Relaxed structures from a DFT study of interstitial C at the coincidence interface of NiAl(110) with O-terminated α-quartz SiO2(0001)

They can include metastable forms and reference structures, such as a clean host or a free molecule. Learned potentials proposed many of the starting structures, and made any amorphous part.

A slab (Al92CNi92O96Si40, net moment 2 μB), relaxed in r2SCAN with the first 54 atoms held:
321
Lattice="8.5906 0 0 0 20.2483 0 0 0 36.5" pbc="T T F"
Si 1.721 12.199 15.049
O 2.204 10.683 15.067
Si 1.805 7.101 15.336
Si 5.924 9.851 15.316
Si 1.688 17.089 15.341
Si 6.051 14.707 15.378
Si 6.151 19.43 15.353
Si 1.35 2.234 15.541
Si 5.831 4.633 15.468
O 5.475 0.411 16.125
O 1.165 8.38 16.137
O 6.087 8.532 16.229
O 5.422 11.062 16.289
O 6.557 13.489 16.318
O 2.344 15.921 16.283
O 1.01 3.581 16.354
O 2.326 6.003 16.386
O 5.229 15.69 16.383
O 0.728 17.831 16.438
O 6.41 18.176 16.367
O 6.87 3.853 16.504
Al 2.36 9.73 16.47
O 1.416 0.973 16.603
O 4.889 5.296 16.65
O 1.46 12.817 16.575
Al 8.49 4.444 17.481
Al 3.287 5 17.531
Al 5.874 12.322 17.498
Al 5.809 16.915 17.548
Al 3.006 16.685 17.829
Al 0.069 16.781 17.811
Al 0.117 0.612 17.944
Al 2.833 0.674 17.907
Al 5.644 0.659 17.853
Al 0.334 8.46 17.875
Al 0.188 12.48 17.932
Al 2.891 12.56 17.924
Ni 1.487 14.754 17.912
Al 5.774 8.43 17.958
Ni 4.417 14.513 18.017
Ni 7.367 14.653 18.017
Al 5.869 4.613 18.116
Ni 4.17 10.477 18.078
Ni 1.561 18.764 18.133
Ni 7.201 18.951 18.122
Ni 7.101 2.482 18.219
Ni 1.925 3.15 18.195
Ni 1.363 6.28 18.234
Ni 4.206 18.799 18.171
Ni 4.3 2.659 18.31
Ni 7.466 6.517 18.319
Ni 7.521 10.481 18.267
Ni 2.962 8.428 18.371
Ni 1.549 10.507 18.466
O 3.62 18.62 6.503
O 4.513 12.818 6.594
O 8.093 16.006 6.605
O 0.291 10.148 6.721
O 0.011 0.39 6.845
O 4.61 2.856 6.843
O 8.557 5.292 6.85
O 4.348 7.27 6.87
O 5.251 11.876 7.677
O 0.922 4.361 7.766
O 5.012 16.924 7.788
O 0.913 19.721 7.819
O 5.271 1.831 7.903
O 0.965 9.303 7.919
Si 7.526 16.323 8.049
Si 3.848 18.123 8.016
O 5.217 6.63 8.068
Si 4.05 12.869 8.143
Si 8.335 10.336 8.233
O 6.291 17.476 8.169
Si 8.289 0.366 8.431
Si 4.066 2.82 8.364
Si 8.296 5.2 8.44
Si 3.971 7.627 8.402
O 2.628 12.287 8.579
O 6.916 9.77 8.678
O 6.961 14.954 8.741
O 2.578 17.404 8.697
O 2.62 2.278 8.757
O 7.056 4.423 9.072
O 2.668 7.04 9.105
O 4.365 9.041 9.066
O 0.115 11.643 9.106
O 4.423 14.099 9.107
O 8.552 17.044 9.09
O 4.403 19.228 9.071
O 7.016 19.918 9.058
O 0.129 1.598 9.386
O 4.447 3.979 9.424
O 0.092 6.423 9.422
Si 5.734 9.573 9.749
Si 1.529 12.127 9.747
Si 5.807 14.618 9.795
Si 1.381 17.335 9.763
Si 5.695 19.638 9.93
Si 1.565 2.073 9.953
Si 5.845 4.386 10.13
Si 1.427 6.998 10.13
O 5.404 10.953 10.513
O 1.348 13.517 10.525
O 1.286 18.724 10.612
O 5.353 0.792 10.682
O 1.101 8.476 10.689
O 5.47 15.913 10.69
O 1.327 3.46 10.763
O 5.668 5.838 10.815
O 6.234 8.461 10.814
O 2.007 10.986 10.79
O 6.307 13.432 10.779
O 1.712 16.149 10.814
O 2.148 0.958 10.963
O 5.999 18.515 11.058
O 6.157 3.275 11.268
O 1.823 5.998 11.356
Si 1.655 9.666 11.636
Si 5.829 12.111 11.555
Si 1.589 14.736 11.551
Si 6.063 7.129 11.69
Si 5.788 17.074 11.747
Si 1.778 19.813 11.689
Si 5.726 1.824 11.849
Si 1.516 4.523 11.953
O 3.014 9.156 12.33
O 2.978 14.538 12.372
O 7.461 6.892 12.469
O 7.064 11.631 12.461
O 4.531 12.422 12.475
O 0.285 14.746 12.534
O 3.071 19.314 12.512
O 7.15 16.767 12.577
O 4.382 2.006 12.743
O 0.517 10.004 12.728
O 4.487 17.105 12.731
O 0.582 20.117 12.731
O 6.929 1.28 12.766
O 0.125 4.592 12.815
O 4.872 7.338 12.763
O 2.749 4.112 12.925
Si 3.886 13.626 13.338
Si 3.948 8.472 13.431
Si 8.174 15.881 13.443
Si 8.121 11.024 13.493
Si 3.877 18.368 13.533
Si 8.122 0.66 13.641
Si 8.047 5.868 13.561
Si 3.683 3.058 13.719
O 0.822 16.733 14.042
O 4.851 9.607 14.132
O 5.101 14.361 14.114
O 5.176 19.107 14.118
O 0.358 12.251 14.18
O 0.23 1.9 14.435
O 0.664 6.548 14.374
O 4.874 3.826 14.5
O 2.901 13.115 14.499
O 6.825 5.526 14.576
O 3.068 7.731 14.57
O 7.354 10.218 14.66
O 7.587 19.859 14.744
O 2.796 2.309 14.84
O 7.402 15.331 14.755
O 2.925 17.975 14.787
Ni 7.178 16.691 19.723
Ni 4.482 12.614 19.765
Ni 7.213 12.616 19.825
Ni 4.455 16.678 19.782
Ni 7.221 0.533 19.922
Al 0.118 14.624 19.906
Al 2.969 14.638 19.878
Al 5.851 14.647 19.907
Ni 1.526 16.65 19.855
Ni 1.518 0.435 19.984
Ni 4.358 0.494 19.987
Al 0.157 2.54 19.96
Ni 7.337 4.527 20.027
Ni 4.299 4.555 20.018
Al 5.812 6.529 20.04
Al 2.989 6.612 20.007
Ni 7.273 8.55 19.996
Al 5.837 10.589 19.975
Ni 1.553 12.595 20.017
Al 0.062 18.697 19.988
Al 5.8 18.741 19.992
Al 5.795 2.547 20.129
Ni 1.555 4.577 20.14
Ni 4.518 8.583 20.127
Al 2.921 18.686 20.061
Al 2.912 2.48 20.175
Al 0.155 6.57 20.218
Ni 1.478 8.593 20.244
Al 0.077 10.597 20.234
Al 3.061 10.559 20.165
Al 5.823 12.637 21.948
Ni 1.544 14.639 21.893
Ni 7.243 14.646 21.933
Ni 4.422 14.662 21.913
Al 0.065 16.656 21.91
Al 2.98 16.657 21.924
Al 5.835 16.674 21.923
Al 0.078 0.473 21.995
Al 2.944 0.46 22.043
Al 5.821 0.477 22.01
Ni 7.282 2.496 22.03
Al 0.077 12.642 22.01
Al 3.022 12.637 21.987
Ni 1.488 18.676 22.018
Ni 4.407 18.679 22.007
Ni 7.242 18.697 22.011
Ni 1.483 2.498 22.085
Ni 4.385 2.503 22.087
Al 0.102 4.529 22.118
Al 2.963 4.534 22.124
Al 5.827 4.523 22.072
Ni 4.407 6.543 22.053
Ni 7.231 6.525 22.098
Ni 1.587 6.559 22.137
Al 2.997 8.571 22.129
Al 5.865 8.56 22.102
Ni 1.571 10.612 22.126
Ni 4.459 10.596 22.099
Ni 7.202 10.619 22.099
Al 0.078 8.572 22.153
Al 2.972 14.65 23.949
Ni 1.522 16.667 23.929
Ni 1.507 0.498 24.038
Ni 4.402 0.488 24.03
Ni 7.245 0.486 24.028
Ni 1.562 12.616 24.007
Ni 7.218 12.621 24.034
Al 0.1 14.646 23.964
Al 5.832 14.655 23.978
Ni 4.423 16.684 24.012
Ni 7.233 16.673 24.025
Al 0.091 18.699 24.017
Al 2.951 18.701 24.009
Al 5.819 18.7 24.035
Al 0.086 2.522 24.099
Al 2.949 2.508 24.092
Al 5.836 2.499 24.089
Ni 4.413 4.503 24.138
Al 2.997 6.548 24.146
Al 5.818 6.543 24.139
Al 0.1 6.553 24.128
Ni 4.418 8.57 24.125
Ni 7.262 8.574 24.146
Al 0.099 10.603 24.087
Al 2.986 10.6 24.094
Al 5.837 10.605 24.116
Ni 4.427 12.613 24.065
Ni 7.249 4.534 24.164
Ni 1.528 4.55 24.155
Ni 1.538 8.581 24.161
Ni 4.361 14.678 25.938
Al 0.098 0.498 26.04
Al 2.946 0.49 26.037
Al 0.104 12.628 25.979
Ni 1.552 14.634 25.974
Ni 7.298 14.661 25.991
Al 0.143 16.671 25.975
Al 2.942 16.68 25.963
Ni 1.525 18.722 26.042
Ni 4.332 18.707 26.015
Ni 7.298 18.701 25.994
Al 5.82 0.425 26.083
Ni 1.529 2.515 26.106
Ni 4.399 2.487 26.11
Ni 7.245 2.51 26.105
Al 2.972 4.524 26.149
Ni 1.565 6.567 26.129
Ni 7.242 6.559 26.136
Al 2.991 8.589 26.134
Al 5.82 8.587 26.135
Ni 1.53 10.597 26.096
Ni 4.409 10.61 26.076
Ni 7.264 10.615 26.088
Al 2.996 12.617 26.081
Al 5.815 4.532 26.184
Al 0.103 4.555 26.186
Ni 4.396 6.559 26.204
Al 0.101 8.555 26.179
Al 5.776 12.702 26.198
Al 5.816 16.673 26.15
Ni 1.488 12.62 27.912
Ni 7.36 12.633 27.922
Ni 1.539 0.501 27.975
Ni 4.352 0.492 28.006
Ni 7.269 0.508 27.986
Ni 5.816 14.822 27.957
Ni 1.562 16.666 27.971
Ni 5.801 18.494 27.98
Ni 1.564 4.491 28.07
Ni 0.116 6.482 28.105
Ni 1.571 8.638 28.084
Ni 4.391 8.674 28.069
Ni 7.24 8.662 28.085
Al 5.849 10.664 28.14
Al 3.001 14.53 28.059
Al 0.139 14.578 28.09
Ni 4.048 16.636 28.091
Ni 7.603 16.647 28.089
Al 0.079 18.802 28.084
Al 0.097 2.491 28.213
Al 2.969 2.502 28.229
Al 5.815 2.464 28.174
Ni 7.245 4.501 28.154
Ni 4.362 4.584 28.167
Al 5.902 6.66 28.227
Al 0.108 10.661 28.212
Al 2.962 10.678 28.154
Al 2.957 18.752 28.154
Al 2.878 6.591 28.272
C 5.805 16.604 28.486
Al 5.814 20.105 29.714
Al 0.099 8.009 29.789
Al 5.822 4.557 30
Al 0.507 16.78 29.998
Al 6.6 17.619 30.17

A slab (Al92CNi92O96Si40, net moment 0.5 μB), relaxed in r2SCAN with the first 54 atoms held:
321
Lattice="8.5906 0 0 0 20.2483 0 0 0 36.5" pbc="T T F"
Si 1.721 12.199 15.049
O 2.204 10.683 15.067
Si 1.805 7.101 15.336
Si 5.924 9.851 15.316
Si 1.688 17.089 15.341
Si 6.051 14.707 15.378
Si 6.151 19.43 15.353
Si 1.35 2.234 15.541
Si 5.831 4.633 15.468
O 5.475 0.411 16.125
O 1.165 8.38 16.137
O 6.087 8.532 16.229
O 5.422 11.062 16.289
O 6.557 13.489 16.318
O 2.344 15.921 16.283
O 1.01 3.581 16.354
O 2.326 6.003 16.386
O 5.229 15.69 16.383
O 0.728 17.831 16.438
O 6.41 18.176 16.367
O 6.87 3.853 16.504
Al 2.36 9.73 16.47
O 1.416 0.973 16.603
O 4.889 5.296 16.65
O 1.46 12.817 16.575
Al 8.49 4.444 17.481
Al 3.287 5 17.531
Al 5.874 12.322 17.498
Al 5.809 16.915 17.548
Al 3.006 16.685 17.829
Al 0.069 16.781 17.811
Al 0.117 0.612 17.944
Al 2.833 0.674 17.907
Al 5.644 0.659 17.853
Al 0.334 8.46 17.875
Al 0.188 12.48 17.932
Al 2.891 12.56 17.924
Ni 1.487 14.754 17.912
Al 5.774 8.43 17.958
Ni 4.417 14.513 18.017
Ni 7.367 14.653 18.017
Al 5.869 4.613 18.116
Ni 4.17 10.477 18.078
Ni 1.561 18.764 18.133
Ni 7.201 18.951 18.122
Ni 7.101 2.482 18.219
Ni 1.925 3.15 18.195
Ni 1.363 6.28 18.234
Ni 4.206 18.799 18.171
Ni 4.3 2.659 18.31
Ni 7.466 6.517 18.319
Ni 7.521 10.481 18.267
Ni 2.962 8.428 18.371
Ni 1.549 10.507 18.466
O 8.077 16.253 6.505
O 8.263 5.436 6.632
O 4.538 12.787 6.579
O 0.297 10.086 6.715
O 7.592 1.009 6.752
O 3.633 1.713 6.874
O 4.277 7.095 6.915
O 3.766 19.696 7.216
O 0.795 4.523 7.36
O 6.579 2.021 7.488
C 3.909 0.642 7.579
O 4.838 17.151 7.584
O 5.281 11.918 7.715
O 0.98 9.276 7.928
Si 7.445 16.452 7.883
O 6.17 17.636 8.035
O 5.238 6.62 8.112
Si 4.047 12.903 8.117
Si 8.289 5.333 8.241
Si 8.352 10.321 8.226
Si 3.842 18.247 8.269
Si 7.495 1.002 8.371
Si 3.79 2.612 8.373
Si 3.979 7.619 8.421
O 2.637 12.291 8.546
O 2.361 17.711 8.473
O 6.939 9.758 8.689
O 6.858 15.11 8.658
O 4.278 1.022 8.781
O 4.74 3.793 8.803
O 4.362 9.093 8.928
O 2.333 2.8 8.953
O 4.376 14.172 9.046
O 8.408 17.18 9.044
O 7.239 4.463 9.078
O 0.133 11.64 9.068
O 6.832 20.017 9.113
O 0.159 6.541 9.185
O 0.038 1.621 9.297
O 2.762 7.019 9.256
O 4.384 18.869 9.629
Si 5.723 9.522 9.712
Si 1.555 12.087 9.723
Si 5.796 14.627 9.729
Si 1.267 17.348 9.662
Si 5.886 4.275 9.906
Si 1.367 2.092 10.057
Si 1.4 6.972 10.123
Si 5.779 19.459 10.206
O 1.752 16.038 10.486
O 6.126 8.241 10.625
O 5.431 10.826 10.603
O 6.314 13.331 10.563
O 1.393 13.426 10.579
O 2.108 0.829 10.71
O 2.034 10.886 10.691
O 1.276 18.591 10.712
O 5.547 5.616 10.751
O 1.064 8.408 10.756
O 5.461 15.801 10.788
O 6.044 3.012 10.897
O 5.38 0.456 11.133
O 1.044 3.22 11.137
O 6.406 18.304 11.097
O 1.607 5.833 11.263
Si 5.827 12.119 11.502
Si 1.61 14.758 11.459
Si 5.945 6.974 11.59
Si 1.632 9.651 11.635
Si 1.68 19.814 11.66
Si 5.796 16.985 11.811
Si 5.644 1.809 11.921
Si 1.34 4.477 12.1
O 7.341 6.795 12.392
O 2.977 9.161 12.36
O 4.515 12.535 12.36
O 2.962 14.648 12.358
O 0.285 14.849 12.404
O 0.383 0.057 12.497
O 7.04 11.746 12.483
O 4.24 2.186 12.618
O 4.759 7.267 12.641
O 4.384 17.281 12.561
O 2.912 19.471 12.638
O 0.471 10.072 12.663
O 6.995 16.645 12.818
O 6.83 1.577 12.968
O 2.644 4.227 13.028
O 8.581 4.587 12.985
Si 3.869 13.689 13.299
Si 3.939 8.435 13.412
Si 8.096 11.077 13.485
Si 8.185 15.822 13.493
Si 3.821 18.456 13.521
Si 8.052 0.75 13.624
Si 7.965 5.944 13.617
Si 3.628 3.152 13.74
O 0.82 16.719 14.042
O 4.891 9.537 14.094
O 5.089 14.408 14.096
O 5.153 19.13 14.11
O 0.358 12.274 14.179
O 0.635 6.65 14.322
O 0.279 1.9 14.405
O 4.899 3.861 14.438
O 2.885 13.106 14.428
O 3.081 7.687 14.554
O 7.34 10.236 14.629
O 6.764 5.655 14.652
O 7.563 19.868 14.663
O 7.489 15.185 14.797
O 2.921 17.966 14.768
O 2.811 2.336 14.852
Ni 7.175 16.692 19.718
Ni 4.481 12.613 19.769
Ni 7.214 12.614 19.828
Ni 1.526 16.651 19.846
Ni 4.454 16.677 19.778
Ni 7.221 0.531 19.93
Al 0.119 14.621 19.903
Al 2.965 14.636 19.872
Al 5.852 14.644 19.901
Ni 1.517 0.439 19.986
Ni 4.359 0.491 19.998
Al 0.158 2.541 19.961
Ni 7.338 4.528 20.027
Ni 4.302 4.556 20.021
Al 5.812 6.529 20.039
Al 2.99 6.612 20.005
Ni 7.273 8.547 19.998
Al 5.837 10.587 19.979
Ni 1.552 12.592 20.017
Al 0.062 18.698 19.987
Al 5.8 18.742 19.992
Al 5.795 2.544 20.131
Ni 1.557 4.577 20.14
Ni 4.518 8.579 20.129
Al 2.919 18.69 20.059
Al 2.914 2.48 20.178
Al 0.157 6.569 20.218
Ni 1.479 8.593 20.244
Al 0.078 10.595 20.238
Al 3.061 10.557 20.168
Ni 1.546 14.635 21.885
Ni 7.241 14.642 21.923
Ni 4.417 14.657 21.896
Al 0.066 16.654 21.897
Al 2.978 16.655 21.904
Al 5.835 16.673 21.91
Al 0.078 0.474 22.003
Al 2.945 0.46 22.05
Al 5.824 0.475 22.021
Ni 7.283 2.499 22.031
Al 0.08 12.638 22.012
Al 3.019 12.633 21.992
Al 5.82 12.635 21.954
Ni 1.487 18.679 22.016
Ni 4.404 18.68 22
Ni 7.245 18.695 22.013
Ni 1.484 2.497 22.088
Ni 4.389 2.499 22.095
Al 0.105 4.528 22.117
Al 2.964 4.531 22.125
Al 5.83 4.521 22.073
Ni 4.408 6.539 22.052
Ni 7.232 6.524 22.096
Ni 1.589 6.559 22.137
Al 2.998 8.57 22.131
Al 5.865 8.561 22.104
Ni 1.572 10.609 22.135
Ni 4.456 10.596 22.109
Ni 7.202 10.621 22.108
Al 0.078 8.572 22.155
Al 0.104 14.641 23.947
Al 2.97 14.646 23.944
Ni 1.535 16.662 23.905
Ni 1.508 0.493 24.048
Ni 7.25 0.473 24.047
Ni 1.563 12.61 24.023
Ni 7.218 12.628 24.04
Al 5.819 14.657 23.961
Ni 4.405 16.686 23.974
Ni 7.235 16.669 23.998
Al 0.094 18.696 24.023
Al 2.946 18.7 24.007
Al 5.822 18.693 24.032
Ni 4.406 0.475 24.051
Al 0.086 2.514 24.103
Al 2.952 2.503 24.095
Al 5.841 2.491 24.099
Ni 4.417 4.504 24.133
Al 2.997 6.545 24.146
Al 5.82 6.541 24.139
Al 0.102 6.551 24.128
Ni 4.42 8.568 24.126
Ni 7.261 8.573 24.148
Al 0.095 10.603 24.095
Al 2.988 10.598 24.105
Al 5.836 10.606 24.125
Ni 4.419 12.622 24.089
Ni 1.528 4.544 24.154
Ni 7.252 4.534 24.159
Ni 1.538 8.578 24.161
Ni 7.285 14.671 25.949
Al 0.177 16.659 25.926
Al 2.95 0.48 26.049
Al 0.095 12.629 25.991
Ni 1.546 14.619 25.97
Ni 4.352 14.683 25.952
Al 2.912 16.674 25.96
Ni 4.333 18.693 26.006
Ni 7.295 18.66 26.026
Al 5.831 0.411 26.1
Al 0.102 0.482 26.056
Ni 1.532 2.505 26.105
Ni 4.4 2.478 26.114
Ni 7.255 2.495 26.117
Al 2.975 4.517 26.148
Ni 1.567 6.563 26.127
Ni 7.244 6.555 26.134
Al 2.991 8.586 26.135
Al 5.819 8.585 26.139
Ni 1.528 10.597 26.101
Ni 4.408 10.612 26.088
Ni 7.264 10.612 26.103
Al 2.997 12.619 26.109
Al 5.785 16.664 26.091
Ni 1.532 18.717 26.058
Al 0.106 4.548 26.186
Al 5.82 4.524 26.182
Ni 4.399 6.555 26.2
Al 0.103 8.551 26.182
Al 5.78 12.707 26.203
Ni 1.482 12.641 27.923
Ni 7.35 12.617 27.94
Ni 4.183 16.592 27.947
Ni 7.459 16.663 27.854
Ni 1.557 0.464 27.983
Ni 4.353 0.475 28.02
Ni 7.292 0.496 28.018
Ni 5.87 14.759 27.954
Ni 1.492 16.684 28.031
Ni 5.787 18.538 27.963
Ni 1.571 4.481 28.069
Ni 0.118 6.472 28.104
Ni 1.572 8.635 28.087
Ni 4.386 8.666 28.071
Ni 7.242 8.655 28.088
Al 0.075 14.597 28.059
Al 2.985 14.576 28.075
Al 0.068 18.77 28.101
Al 0.119 2.476 28.221
Al 2.968 2.487 28.233
Al 5.819 2.458 28.162
Ni 7.252 4.487 28.154
Ni 4.364 4.573 28.167
Al 5.904 6.65 28.223
Al 0.115 10.657 28.215
Al 2.956 10.678 28.161
Al 5.845 10.652 28.152
Al 3.024 18.685 28.162
Al 2.879 6.585 28.27
Al 5.863 16.727 29.571
Al 5.847 19.989 29.699
Al 0.102 7.996 29.79
Al 5.827 4.547 29.997
Al 8.587 16.682 29.951

A slab (Al92CNi92O96Si40, net moment 1.6 μB), relaxed in r2SCAN with the first 54 atoms held:
321
Lattice="8.5906 0 0 0 20.2483 0 0 0 36.5" pbc="T T F"
Si 1.721 12.199 15.049
O 2.204 10.683 15.067
Si 1.805 7.101 15.336
Si 5.924 9.851 15.316
Si 1.688 17.089 15.341
Si 6.051 14.707 15.378
Si 6.151 19.43 15.353
Si 1.35 2.234 15.541
Si 5.831 4.633 15.468
O 5.475 0.411 16.125
O 1.165 8.38 16.137
O 6.087 8.532 16.229
O 5.422 11.062 16.289
O 6.557 13.489 16.318
O 2.344 15.921 16.283
O 1.01 3.581 16.354
O 2.326 6.003 16.386
O 5.229 15.69 16.383
O 0.728 17.831 16.438
O 6.41 18.176 16.367
O 6.87 3.853 16.504
Al 2.36 9.73 16.47
O 1.416 0.973 16.603
O 4.889 5.296 16.65
O 1.46 12.817 16.575
Al 8.49 4.444 17.481
Al 3.287 5 17.531
Al 5.874 12.322 17.498
Al 5.809 16.915 17.548
Al 3.006 16.685 17.829
Al 0.069 16.781 17.811
Al 0.117 0.612 17.944
Al 2.833 0.674 17.907
Al 5.644 0.659 17.853
Al 0.334 8.46 17.875
Al 0.188 12.48 17.932
Al 2.891 12.56 17.924
Ni 1.487 14.754 17.912
Al 5.774 8.43 17.958
Ni 4.417 14.513 18.017
Ni 7.367 14.653 18.017
Al 5.869 4.613 18.116
Ni 4.17 10.477 18.078
Ni 1.561 18.764 18.133
Ni 7.201 18.951 18.122
Ni 7.101 2.482 18.219
Ni 1.925 3.15 18.195
Ni 1.363 6.28 18.234
Ni 4.206 18.799 18.171
Ni 4.3 2.659 18.31
Ni 7.466 6.517 18.319
Ni 7.521 10.481 18.267
Ni 2.962 8.428 18.371
Ni 1.549 10.507 18.466
O 3.621 18.617 6.501
O 4.513 12.818 6.593
O 8.094 16.002 6.608
O 0.291 10.146 6.721
O 0.006 0.395 6.844
O 4.615 2.852 6.847
O 8.556 5.293 6.849
O 4.348 7.269 6.87
O 5.252 11.876 7.676
O 0.921 4.362 7.764
O 5.014 16.922 7.788
O 0.912 19.727 7.815
O 5.273 1.828 7.91
O 0.965 9.302 7.919
Si 3.85 18.122 8.015
O 5.217 6.63 8.069
Si 4.051 12.869 8.143
Si 7.528 16.322 8.052
Si 8.336 10.336 8.232
O 6.293 17.474 8.17
Si 8.287 0.369 8.43
Si 4.067 2.819 8.367
Si 8.296 5.201 8.44
Si 3.971 7.627 8.402
O 2.63 12.287 8.58
O 6.917 9.77 8.678
O 6.964 14.954 8.747
O 2.581 17.402 8.698
O 2.62 2.28 8.757
O 7.056 4.423 9.072
O 2.669 7.04 9.105
O 4.365 9.04 9.065
O 0.116 11.643 9.104
O 4.425 14.099 9.107
O 8.554 17.046 9.09
O 4.405 19.228 9.068
O 7.018 19.916 9.061
O 0.128 1.6 9.386
O 4.447 3.979 9.425
O 0.093 6.423 9.421
Si 5.734 9.573 9.749
Si 1.529 12.128 9.747
Si 5.807 14.618 9.797
Si 1.384 17.335 9.763
Si 5.695 19.638 9.93
Si 1.565 2.075 9.953
Si 5.846 4.386 10.13
Si 1.427 6.998 10.13
O 5.403 10.953 10.512
O 1.347 13.518 10.524
O 1.29 18.725 10.611
O 5.352 0.792 10.681
O 1.102 8.477 10.688
O 5.468 15.913 10.691
O 1.327 3.461 10.763
O 5.669 5.838 10.816
O 6.233 8.461 10.814
O 2.006 10.987 10.79
O 6.306 13.432 10.782
O 1.714 16.149 10.815
O 2.147 0.959 10.963
O 5.997 18.515 11.059
O 6.157 3.274 11.268
O 1.823 5.999 11.357
Si 1.655 9.666 11.636
Si 5.829 12.11 11.556
Si 1.589 14.736 11.551
Si 6.063 7.13 11.69
Si 5.786 17.074 11.747
Si 1.778 19.814 11.689
Si 5.725 1.824 11.849
Si 1.515 4.524 11.954
O 3.015 9.156 12.329
O 2.978 14.535 12.37
O 7.461 6.893 12.469
O 7.065 11.629 12.46
O 4.531 12.419 12.478
O 0.286 14.746 12.534
O 3.071 19.316 12.513
O 7.15 16.767 12.577
O 4.382 2.006 12.743
O 0.518 10.002 12.729
O 4.486 17.105 12.732
O 0.581 20.116 12.73
O 6.929 1.279 12.766
O 0.125 4.592 12.815
O 4.872 7.338 12.764
O 2.749 4.113 12.926
Si 3.886 13.625 13.338
Si 3.948 8.472 13.431
Si 8.174 15.881 13.443
Si 8.122 11.023 13.493
Si 3.876 18.369 13.534
Si 8.122 0.66 13.641
Si 8.047 5.869 13.562
Si 3.683 3.058 13.719
O 0.822 16.733 14.042
O 4.851 9.607 14.132
O 5.102 14.36 14.113
O 5.176 19.107 14.118
O 0.359 12.251 14.18
O 0.23 1.899 14.435
O 0.664 6.549 14.374
O 4.874 3.826 14.5
O 2.901 13.116 14.5
O 6.825 5.527 14.576
O 3.068 7.731 14.569
O 7.355 10.218 14.66
O 7.587 19.859 14.744
O 2.796 2.309 14.84
O 7.402 15.331 14.755
O 2.925 17.976 14.787
Ni 7.177 16.691 19.721
Ni 4.483 12.617 19.762
Ni 7.212 12.615 19.828
Ni 1.524 16.648 19.85
Ni 4.454 16.68 19.78
Ni 7.224 0.531 19.931
Al 0.119 14.618 19.903
Al 2.964 14.634 19.871
Al 5.851 14.644 19.899
Ni 1.516 0.438 19.99
Ni 4.363 0.492 19.999
Al 0.159 2.538 19.964
Ni 7.341 4.529 20.021
Ni 4.299 4.554 20.01
Al 5.809 6.528 20.035
Al 2.99 6.612 20.001
Ni 7.27 8.545 19.999
Al 5.834 10.587 19.985
Ni 1.55 12.588 20.021
Al 0.064 18.698 19.986
Al 5.802 18.743 19.99
Al 5.798 2.541 20.13
Ni 1.559 4.577 20.133
Ni 4.514 8.58 20.129
Al 2.919 18.689 20.057
Al 2.914 2.477 20.178
Al 0.158 6.571 20.214
Ni 1.481 8.595 20.246
Al 0.072 10.594 20.239
Al 3.063 10.56 20.169
Ni 1.544 14.632 21.887
Ni 7.238 14.637 21.92
Ni 4.417 14.652 21.891
Al 0.067 16.649 21.899
Al 2.978 16.651 21.904
Al 5.835 16.666 21.91
Al 0.078 0.471 22.01
Al 5.831 0.471 22.028
Ni 7.284 2.497 22.035
Ni 4.403 6.535 22.041
Al 0.072 12.633 22.015
Al 3.019 12.631 21.992
Al 5.817 12.628 21.957
Ni 1.487 18.675 22.015
Ni 4.408 18.672 21.992
Ni 7.247 18.682 22.003
Al 2.95 0.456 22.053
Ni 1.489 2.497 22.096
Ni 4.396 2.49 22.094
Al 0.108 4.525 22.106
Al 2.97 4.525 22.113
Al 5.829 4.518 22.06
Ni 7.23 6.524 22.084
Ni 1.593 6.555 22.13
Al 2.997 8.568 22.135
Al 5.854 8.558 22.107
Ni 1.572 10.608 22.132
Ni 4.448 10.591 22.12
Ni 7.194 10.61 22.116
Al 0.077 8.57 22.153
Al 0.1 14.637 23.947
Al 2.969 14.644 23.943
Ni 1.536 16.661 23.907
Ni 1.56 12.613 24.016
Al 5.815 14.648 23.96
Ni 4.407 16.682 23.971
Ni 7.234 16.662 23.996
Al 0.094 18.695 24.023
Al 2.952 18.697 24.005
Al 5.828 18.691 24.028
Ni 1.514 0.488 24.051
Ni 4.415 0.474 24.059
Ni 7.254 0.485 24.073
Al 0.088 2.51 24.108
Al 2.97 2.496 24.099
Al 5.845 2.494 24.111
Ni 1.544 4.53 24.128
Ni 4.426 4.499 24.114
Ni 7.247 4.535 24.126
Al 0.105 6.548 24.112
Al 3.003 6.54 24.14
Al 5.816 6.542 24.121
Ni 4.399 8.564 24.15
Ni 7.258 8.575 24.136
Al 0.092 10.599 24.092
Al 2.972 10.592 24.113
Al 5.821 10.601 24.134
Ni 4.404 12.612 24.096
Ni 7.212 12.614 24.054
Ni 1.538 8.574 24.168
Ni 7.285 14.668 25.949
Al 0.177 16.656 25.925
Al 0.093 12.631 25.991
Ni 1.545 14.615 25.969
Ni 4.345 14.677 25.953
Al 2.915 16.669 25.959
Ni 4.343 18.688 26.003
Ni 7.295 18.657 26.029
Al 5.836 0.408 26.108
Al 0.112 0.469 26.067
Al 2.966 0.473 26.051
Ni 1.552 2.492 26.098
Al 0.114 4.534 26.126
Al 3.006 4.511 26.133
Ni 1.574 6.535 26.113
Ni 7.231 6.563 26.09
Al 5.809 8.595 26.129
Ni 1.504 10.589 26.106
Ni 4.371 10.601 26.102
Ni 7.261 10.622 26.1
Al 2.985 12.609 26.119
Al 5.786 16.655 26.087
Ni 1.541 18.708 26.055
Ni 4.415 2.483 26.151
Ni 7.264 2.501 26.158
Al 5.833 4.527 26.179
Ni 4.412 6.558 26.196
Al 0.096 8.537 26.178
Al 2.938 8.575 26.194
Al 5.768 12.706 26.193
Ni 1.47 12.636 27.926
Ni 7.333 12.629 27.935
Ni 4.186 16.57 27.944
Ni 7.458 16.651 27.852
Ni 1.588 0.418 27.984
Ni 4.373 0.457 28.035
Ni 7.276 0.465 28.037
Ni 1.587 4.438 28.012
Ni 7.208 8.779 28.049
Ni 5.869 14.748 27.955
Ni 1.493 16.673 28.032
Ni 5.787 18.517 27.961
Ni 7.368 4.355 28.128
Ni 0.126 6.361 28.052
Ni 4.38 8.701 28.076
Al 5.797 10.709 28.149
Al 0.076 14.592 28.06
Al 2.979 14.564 28.079
Al 0.074 18.753 28.099
Al 0.169 2.388 28.199
Al 2.973 2.455 28.229
Al 5.822 2.454 28.223
Ni 4.378 4.54 28.173
Al 2.896 6.575 28.247
Al 5.857 6.713 28.211
Ni 1.402 8.554 28.195
Al 2.884 10.624 28.182
Al 0.1 10.676 28.243
Al 3.042 18.661 28.166
C 7.404 5.838 29.397
Al 5.863 16.713 29.573
Al 5.846 19.935 29.723
Al 8.163 7.679 29.822
Al 5.88 4.74 30.009
Al 8.586 16.674 29.953
